Relaxed structures: NaCaCrH6

One point defect at a time was put into NaCaCrH6: Ca vacancy; Cr vacancy. The perfect cell has 36 atoms. Its lattice was held, and the atoms relaxed.

NaCaCrH6 (F-43m), spin-polarized, relaxed in PBEsol (our DFT code):
{"group": "F-43m", "cell": {"a": 7.168}, "sites": [["Ca", "4b", 0, 0, 0.5], ["Cr", "4d", 0.25, 0.25, 0.75], ["H", "24g", 0.0127, 0.25, 0.75], ["Na", "4a", 0, 0, 0]]}

A neutral Ca vacancy in NaCaCrH6 (F-43m), 36-atom cell, spin-polarized, relaxed in PBEsol (our DFT code):
{"group": "P-43m", "cell": {"a": 7.168}, "sites": [["Ca", "3d", 0, 0, 0.5], ["Cr", "4e", 0.2667, 0.2667, 0.7333], ["H", "12i", 0.0342, 0.2461, 0.7539], ["H", "12i", 0.2224, 0.2224, 0.5082], ["Na", "1a", 0, 0, 0], ["Na", "3c", 0, 0.5, 0.5]]}

A neutral Ca vacancy in NaCaCrH6 (F-43m), 36-atom cell, spin-polarized, relaxed in r2SCAN (VASP):
{"group": "P-43m", "cell": {"a": 7.229}, "sites": [["Ca", "3d", 0, 0, 0.5], ["Cr", "4e", 0.2621, 0.2621, 0.7379], ["H", "12i", 0.03, 0.2456, 0.7544], ["H", "12i", 0.2245, 0.2245, 0.5116], ["Na", "1a", 0, 0, 0], ["Na", "3c", 0, 0.5, 0.5]]}

A neutral Cr vacancy in NaCaCrH6 (F-43m), 36-atom cell, spin-polarized, relaxed in PBEsol (our DFT code) (doubtful: the result may have an error that comes from the set-up or the analysis):
35
Lattice="0 7.1675 0 0 0 -7.1675 -7.1675 0 0" pbc="T T T"
Na -3.66 3.523 -7.151
H -1.892 1.672 -7.079
H -5.511 5.29 -7.078
Na -0.099 7.083 -7.089
Ca -0.108 3.484 -7.019
Ca -3.698 7.074 -7.02
H -3.599 1.665 -5.377
Cr -1.898 1.677 -5.368
H -0.197 1.702 -5.367
H -1.917 3.371 -5.382
H -5.518 3.584 -5.377
Cr -5.507 5.285 -5.368
H -3.813 5.267 -5.381
H -5.482 6.986 -5.366
H -0.041 5.295 -5.345
H -1.888 7.142 -5.344
H -1.893 1.687 -3.659
Ca -3.746 3.438 -3.732
H -5.497 5.29 -3.658
Ca -0.044 7.14 -3.706
Na -0.188 3.518 -3.618
Na -3.667 6.998 -3.619
H -5.495 1.689 -3.485
H -2.123 5.062 -3.145
H -1.85 0.325 -1.803
Cr -5.472 1.711 -1.779
H -3.761 1.742 -1.794
H -0.021 1.734 -1.778
H -5.457 3.422 -1.791
H -6.86 5.341 -1.803
H -0.481 5.28 -1.783
H -1.912 6.703 -1.792
H -5.432 7.162 -1.776
H -1.985 5.2 -0.312
H -5.479 1.703 -0.077
